Relaxed structures: I4/mcm CuAl2(110) on P63/mmc Ti3Al(0001)

4 cells of CuAl2(110) on 3 of Ti3Al(0001), with [1-11] along [1-100]; the film is strained by +3.8% and +1.7% in the plane and −2.2% along its normal. The learned potential PET-MAD placed the film on the substrate, for up to three pairs of terminations. DFT then relaxed up to 6 Å on each side of the interface, with the rest of the substrate held and the rest of the film rigid, and the same atoms of each slab alone.

The interface (63 Al, 24 Cu and 45 Ti atoms), relaxed in r2SCAN+rVV10:
132
Lattice="0 9.9428 0 -8.6107 -4.9714 0 0 0 35.84" pbc="T T F"
Al -2.874 -1.66 6.985
Al -5.745 3.312 6.985
Al -0.004 3.312 6.985
Ti -5.744 -1.764 7.088
Ti -7.267 0.877 7.085
Ti -4.223 0.874 7.091
Ti -1.526 0.877 7.085
Ti -2.873 3.208 7.088
Ti -7.094 5.845 7.091
Ti -4.396 5.848 7.085
Ti -1.353 5.845 7.091
Ti -0.003 8.179 7.088
Ti -8.609 -3.287 9.314
Ti -7.195 -0.84 9.313
Ti -4.283 -0.839 9.316
Ti -1.455 -0.84 9.313
Ti -5.739 1.684 9.314
Ti -7.153 4.133 9.316
Ti -4.325 4.131 9.313
Ti -1.413 4.133 9.316
Ti -2.869 6.656 9.314
Al -5.74 -3.313 9.37
Al -2.869 1.658 9.37
Al 0.001 6.629 9.37
Ti -7.146 -4.126 11.655
Ti -5.74 -1.692 11.655
Al -2.87 -1.657 11.655
Ti -7.205 0.846 11.655
Ti -4.276 0.846 11.655
Ti -1.465 0.846 11.655
Al -5.74 3.314 11.655
Ti -2.87 3.28 11.655
Al 0 3.314 11.655
Ti -4.335 5.817 11.655
Ti -1.405 5.817 11.655
Ti 0 8.251 11.655
Al -5.741 -3.299 13.924
Al -2.854 1.645 13.925
Ti -5.731 1.728 13.942
Ti -7.108 4.114 13.947
Ti -4.361 4.109 13.944
Al -0.013 6.62 13.933
Ti -7.137 -0.927 13.993
Ti -4.338 -0.927 13.986
Ti -1.502 -0.748 13.995
Ti -0.101 1.677 13.993
Ti -1.366 4.221 13.989
Ti -2.765 6.641 13.983
Ti -7.163 0.825 16.081
Ti -4.308 0.847 16.077
Ti -8.609 3.318 16.08
Ti -2.866 3.289 16.082
Ti -7.148 5.791 16.081
Ti -4.321 5.813 16.082
Al -0.025 3.352 16.201
Al -2.85 8.242 16.196
Al -5.735 3.314 16.399
Ti -5.771 -1.716 16.585
Ti -1.498 0.835 16.567
Ti -1.392 5.828 16.58
Al -7.896 -2.918 18.33
Al -3.604 -0.411 18.328
Al -7.915 2.057 18.296
Al -3.573 4.562 18.316
Cu -7.897 -0.417 18.426
Cu -3.589 2.066 18.446
Cu -1.44 3.298 18.436
Cu -5.749 5.779 18.43
Cu -3.605 7.04 18.432
Cu -1.443 8.28 18.425
Cu -5.745 0.818 18.453
Cu -7.921 4.56 18.47
Al -5.747 -1.671 19.435
Al -1.445 0.823 19.446
Al -5.749 3.308 19.463
Al -1.434 5.798 19.456
Al -7.182 0.826 20.621
Al -4.321 0.824 20.635
Al -2.867 3.31 20.625
Al -0.008 3.313 20.616
Al -7.173 5.792 20.636
Al -4.322 5.8 20.618
Al -2.872 8.276 20.614
Al -0.014 8.27 20.627
Al -5.748 -1.665 22.07
Al -1.443 0.823 22.086
Al -5.748 3.307 22.11
Al -1.438 5.796 22.092
Cu -7.899 -0.426 22.692
Cu -5.748 0.82 22.705
Cu -3.595 2.066 22.697
Cu -1.436 3.308 22.699
Cu -7.901 4.55 22.701
Cu -5.746 5.793 22.702
Cu -3.594 7.038 22.693
Cu -1.448 8.283 22.698
Al -7.899 -2.907 23.415
Al -3.593 -0.422 23.415
Al -7.899 2.064 23.415
Al -3.593 4.55 23.415
Al -5.064 -2.848 24.75
Al -6.432 -0.476 24.751
Al -0.758 -0.362 24.75
Al -2.127 2.01 24.751
Al -5.064 2.124 24.75
Al -6.432 4.495 24.751
Al -0.758 4.609 24.75
Al -2.127 6.981 24.751
Al -7.904 -2.904 26.133
Al -3.598 -0.419 26.133
Al -7.904 2.067 26.133
Al -3.598 4.553 26.133
Cu -7.903 -0.418 26.811
Cu -5.751 0.824 26.813
Cu -3.598 2.067 26.811
Cu -1.446 3.309 26.813
Cu -7.903 4.553 26.811
Cu -5.751 5.795 26.813
Cu -3.598 7.039 26.811
Cu -1.446 8.281 26.813
Al -5.752 -1.663 27.5
Al -1.446 0.822 27.5
Al -5.752 3.308 27.5
Al -1.446 5.794 27.5
Al -7.215 -4.101 28.89
Al -8.593 -1.713 28.89
Al -2.909 -1.615 28.89
Al -4.288 0.773 28.89
Al -7.215 0.871 28.89
Al -8.593 3.259 28.89
Al -2.909 3.357 28.89
Al -4.288 5.745 28.89

The strained slab of I4/mcm CuAl2(110) alone (48 Al and 24 Cu atoms), relaxed in r2SCAN+rVV10:
72
Lattice="0 9.9428 0 -8.6107 -4.9714 0 0 0 24" pbc="T T F"
Al -7.896 -2.911 6.626
Al -3.591 -0.425 6.626
Al -7.896 2.061 6.626
Al -3.591 4.546 6.626
Cu -7.896 -0.425 7.035
Cu -5.744 0.818 7.028
Cu -3.591 2.061 7.035
Cu -1.438 3.304 7.028
Cu -7.896 4.546 7.035
Cu -5.744 5.789 7.028
Cu -3.591 7.032 7.035
Cu -1.438 8.275 7.028
Al -5.744 -1.668 7.669
Al -1.438 0.818 7.669
Al -5.744 3.304 7.669
Al -1.438 5.789 7.669
Al -7.202 -4.125 9.101
Al -8.592 -1.697 9.101
Al -2.897 -1.639 9.101
Al -7.202 0.847 9.101
Al -4.287 0.789 9.101
Al -8.592 3.275 9.101
Al -2.897 3.332 9.101
Al -4.287 5.76 9.101
Al -5.745 -1.668 10.435
Al -1.439 0.818 10.435
Al -5.745 3.304 10.435
Al -1.439 5.79 10.435
Cu -5.744 0.818 11.145
Cu -1.439 3.304 11.145
Cu -5.744 5.79 11.145
Cu -1.439 8.275 11.145
Cu -7.897 -0.425 11.15
Cu -3.592 2.061 11.151
Cu -7.897 4.546 11.15
Cu -3.592 7.032 11.15
Al -7.897 -2.911 11.849
Al -3.591 -0.426 11.849
Al -7.897 2.06 11.849
Al -3.591 4.546 11.849
Al -5.061 -2.852 13.185
Al -6.43 -0.48 13.185
Al -0.756 -0.366 13.185
Al -2.124 2.006 13.185
Al -5.061 2.12 13.185
Al -6.43 4.491 13.185
Al -0.756 4.605 13.185
Al -2.124 6.977 13.185
Al -7.902 -2.908 14.567
Al -3.596 -0.423 14.567
Al -7.902 2.063 14.567
Al -3.596 4.549 14.567
Cu -7.901 -0.422 15.246
Cu -5.749 0.82 15.247
Cu -3.596 2.063 15.246
Cu -1.443 3.305 15.247
Cu -7.901 4.549 15.246
Cu -5.749 5.791 15.247
Cu -3.596 7.035 15.246
Cu -1.443 8.277 15.247
Al -5.749 -1.667 15.934
Al -1.444 0.818 15.934
Al -5.749 3.304 15.934
Al -1.444 5.79 15.934
Al -7.212 -4.105 17.325
Al -8.591 -1.717 17.325
Al -2.907 -1.619 17.325
Al -4.286 0.769 17.325
Al -7.212 0.867 17.325
Al -8.591 3.255 17.325
Al -2.907 3.352 17.325
Al -4.286 5.74 17.325

The interface (63 Al, 24 Cu and 45 Ti atoms), relaxed in r2SCAN+rVV10:
132
Lattice="0 9.9428 0 -8.6107 -4.9714 0 0 0 35.84" pbc="T T F"
Al -2.874 -1.66 6.957
Al -5.745 3.312 6.957
Al -0.004 3.312 6.957
Ti -5.744 -1.764 7.061
Ti -7.267 0.877 7.057
Ti -4.223 0.874 7.064
Ti -1.526 0.877 7.057
Ti -2.873 3.208 7.061
Ti -7.094 5.845 7.064
Ti -4.396 5.848 7.057
Ti -1.353 5.845 7.064
Ti -0.003 8.179 7.061
Ti -8.609 -3.287 9.286
Al -5.74 -3.313 9.343
Ti -7.195 -0.84 9.285
Ti -4.283 -0.839 9.288
Ti -1.455 -0.84 9.285
Ti -5.739 1.684 9.286
Al -2.869 1.658 9.343
Ti -7.153 4.133 9.288
Ti -4.325 4.131 9.285
Ti -1.413 4.133 9.288
Al 0.001 6.629 9.343
Ti -2.869 6.656 9.286
Ti -7.146 -4.126 11.628
Ti -5.74 -1.692 11.628
Al -2.87 -1.657 11.628
Ti -7.205 0.846 11.628
Ti -4.276 0.846 11.628
Ti -1.465 0.846 11.628
Al -5.74 3.314 11.628
Ti -2.87 3.28 11.628
Al 0 3.314 11.628
Ti -4.335 5.817 11.628
Ti -1.405 5.817 11.628
Ti 0 8.251 11.628
Ti -8.607 -3.292 13.941
Ti -7.2 -0.839 13.948
Ti -1.459 -0.84 13.948
Al -8.606 1.657 13.921
Al -2.87 1.659 13.921
Ti -7.151 4.137 13.942
Al -5.743 6.625 13.92
Ti -4.281 -0.843 13.958
Ti -5.748 1.685 13.958
Ti -4.324 4.124 13.954
Ti -1.415 4.122 13.96
Ti -2.865 6.659 13.959
Al -8.604 -1.666 16.194
Ti -5.718 -1.698 16.2
Al -2.876 -1.652 16.216
Ti -7.224 0.817 16.239
Ti -1.45 0.837 16.197
Ti -4.291 0.885 16.206
Al -5.743 3.327 16.198
Ti -2.897 3.271 16.237
Ti -7.16 5.807 16.219
Ti -4.316 5.844 16.198
Ti -1.38 5.792 16.209
Ti -0.004 8.277 16.192
Al -7.145 -2.477 18.389
Al -5.748 0.046 18.41
Al -2.865 0.033 18.389
Al -7.158 2.459 18.39
Al -1.459 2.541 18.395
Al -5.725 5.03 18.389
Al -2.841 4.96 18.411
Al -1.424 7.476 18.381
Al -8.585 -4.949 18.834
Al -8.589 0.051 18.843
Al -4.269 2.5 18.846
Al -4.287 -2.462 18.884
Cu -6.269 3.688 20.349
Cu -8.567 -2.277 20.355
Cu -6.266 -1.287 20.39
Cu -4.256 0.207 20.388
Cu -1.954 1.203 20.392
Cu -8.565 2.701 20.392
Cu -4.263 5.177 20.389
Cu -1.959 6.181 20.382
Al -2.191 -1.242 20.942
Al -6.498 -3.729 20.99
Al -6.517 1.233 20.971
Al -2.21 3.718 20.971
Al -4.777 -1.205 22.412
Al -7.713 -1.099 22.425
Al -0.466 1.292 22.404
Al -3.408 1.392 22.429
Al -4.787 3.765 22.404
Al -7.702 3.891 22.419
Al -0.483 6.256 22.41
Al -3.398 6.366 22.428
Al -6.227 1.337 23.746
Al -1.922 3.822 23.746
Al -6.227 6.308 23.746
Al -1.922 8.794 23.746
Cu -8.379 -2.39 24.456
Cu -6.226 -1.148 24.456
Cu -4.073 0.095 24.456
Cu -1.92 1.338 24.456
Cu -8.379 2.581 24.456
Cu -6.226 3.824 24.456
Cu -4.073 5.067 24.456
Cu -1.92 6.31 24.456
Al -8.379 0.095 25.154
Al -4.074 2.581 25.154
Al -8.379 5.066 25.154
Al -4.074 7.552 25.154
Al -6.932 -2.421 26.494
Al -5.529 0.125 26.493
Al -2.626 0.065 26.494
Al -6.932 2.551 26.494
Al -1.223 2.611 26.493
Al -2.626 5.037 26.494
Al -5.529 5.096 26.493
Al -1.223 7.582 26.493
Al -8.379 0.093 27.92
Al -4.074 2.579 27.92
Al -8.379 5.064 27.92
Al -4.074 7.55 27.92
Cu -8.38 -2.392 28.569
Cu -6.225 -1.149 28.57
Cu -4.074 0.094 28.569
Cu -1.919 1.336 28.57
Cu -8.38 2.58 28.569
Cu -6.225 3.822 28.57
Cu -4.074 5.065 28.569
Cu -1.919 6.308 28.57
Al -6.228 1.338 28.927
Al -1.923 3.824 28.927
Al -6.228 6.309 28.927
Al -1.923 8.795 28.927

The strained slab of I4/mcm CuAl2(110) alone (48 Al and 24 Cu atoms), relaxed in r2SCAN+rVV10:
72
Lattice="0 9.9428 0 -8.6107 -4.9714 0 0 0 24" pbc="T T F"
Al -6.908 -2.381 6.662
Al -2.603 0.104 6.662
Al -5.596 0.168 6.663
Al -6.908 2.59 6.662
Al -1.29 2.653 6.663
Al -5.596 5.138 6.662
Al -2.602 5.076 6.662
Al -1.291 7.624 6.662
Al -8.403 -4.836 8.095
Al -4.098 -2.35 8.094
Al -8.404 0.135 8.095
Al -4.098 2.621 8.094
Cu -8.403 -2.35 8.738
Cu -4.098 0.135 8.738
Cu -8.403 2.621 8.737
Cu -4.098 5.107 8.737
Cu -6.251 -1.108 8.753
Cu -1.945 1.378 8.753
Cu -6.251 3.864 8.754
Cu -1.945 6.35 8.754
Al -6.25 -3.593 9.422
Al -1.945 -1.107 9.422
Al -6.251 1.379 9.422
Al -1.946 3.864 9.422
Al -4.784 -1.159 10.814
Al -7.715 -1.057 10.815
Al -0.478 1.327 10.814
Al -3.41 1.429 10.815
Al -4.783 3.812 10.814
Al -7.716 3.915 10.815
Al -0.478 6.298 10.814
Al -3.41 6.4 10.815
Al -6.249 -3.595 12.146
Al -1.944 -1.11 12.146
Al -6.249 1.376 12.146
Al -1.944 3.862 12.146
Cu -8.401 -2.351 12.856
Cu -6.248 -1.108 12.856
Cu -4.095 0.135 12.856
Cu -1.942 1.378 12.856
Cu -8.401 2.621 12.856
Cu -6.248 3.863 12.856
Cu -4.095 5.106 12.856
Cu -1.942 6.349 12.856
Al -8.401 -4.837 13.555
Al -4.096 -2.351 13.555
Al -8.401 0.135 13.555
Al -4.096 2.62 13.555
Al -6.954 -2.381 14.894
Al -2.648 0.105 14.894
Al -5.551 0.165 14.893
Al -6.954 2.591 14.894
Al -1.245 2.65 14.893
Al -5.551 5.136 14.893
Al -2.648 5.076 14.894
Al -1.245 7.622 14.893
Al -8.401 -4.839 16.32
Al -4.096 -2.353 16.32
Al -8.401 0.133 16.32
Al -4.096 2.618 16.32
Cu -8.402 -2.352 16.969
Cu -6.247 -1.11 16.97
Cu -4.096 0.133 16.969
Cu -1.941 1.376 16.97
Cu -8.402 2.619 16.969
Cu -6.247 3.862 16.97
Cu -4.096 5.105 16.969
Cu -1.941 6.347 16.97
Al -6.25 -3.594 17.327
Al -1.945 -1.108 17.327
Al -6.25 1.378 17.327
Al -1.945 3.863 17.327
